Relaxed point defects in CaTeSb2Y2 (I4/mmm)

Each is one defect in a periodic cell, named by the atoms that it adds and removes. Nearby atoms may have rearranged, and its site needn't be the most stable one. Unless it was free, the lattice is the bulk crystal's, which may come from another functional.

One interstitial H atom (Ca8HSb16Te8Y16), relaxed in r2SCAN+rVV10 with the lattice free:
49
Lattice="0 8.7653 0.0032 -8.8178 -8.7653 -0.0032 -17.6357 -17.5237 18.7802" pbc="T T T"
Y -11.036 -10.941 3.136
Sb -8.818 -8.754 3.135
Y -11.036 -6.569 3.142
Y -6.627 -6.55 3.095
Sb -8.839 -4.375 3.135
Sb -4.415 -4.375 3.135
Y -6.627 -2.195 3.137
Sb -4.436 0.012 3.138
Sb -11.036 -10.924 6.235
Y -13.245 -8.772 6.209
Y -8.827 -8.772 6.209
Sb -11.036 -6.594 6.234
Sb -6.627 -6.46 6.218
Y -13.16 -4.364 6.22
Y -8.912 -4.364 6.22
Sb -6.627 -2.262 6.237
H -6.627 0.324 6.488
Ca -15.445 -15.294 9.417
Te -13.228 -13.126 9.374
Ca -15.445 -10.95 9.396
Ca -11.036 -10.922 9.392
Te -13.258 -8.74 9.363
Te -8.814 -8.74 9.363
Ca -11.036 -6.564 9.388
Te -8.844 -4.361 9.377
Sb -19.854 -19.697 12.519
Y -17.648 -17.51 12.546
Sb -19.854 -15.321 12.519
Sb -15.445 -15.315 12.527
Y -17.653 -13.126 12.55
Y -13.237 -13.126 12.55
Sb -15.445 -10.937 12.523
Y -13.242 -8.745 12.55
Sb -22.057 -21.894 15.625
Y -19.854 -19.702 15.601
Sb -22.059 -17.511 15.625
Sb -17.649 -17.511 15.625
Y -19.854 -15.32 15.603
Y -15.445 -15.319 15.6
Sb -17.651 -13.128 15.629
Y -15.445 -10.937 15.605
Te -24.263 -24.083 18.755
Ca -22.053 -21.894 18.763
Te -24.263 -19.708 18.768
Te -19.854 -19.699 18.773
Ca -22.061 -17.514 18.763
Ca -17.647 -17.514 18.763
Te -19.854 -15.326 18.772
Ca -17.655 -13.129 18.766
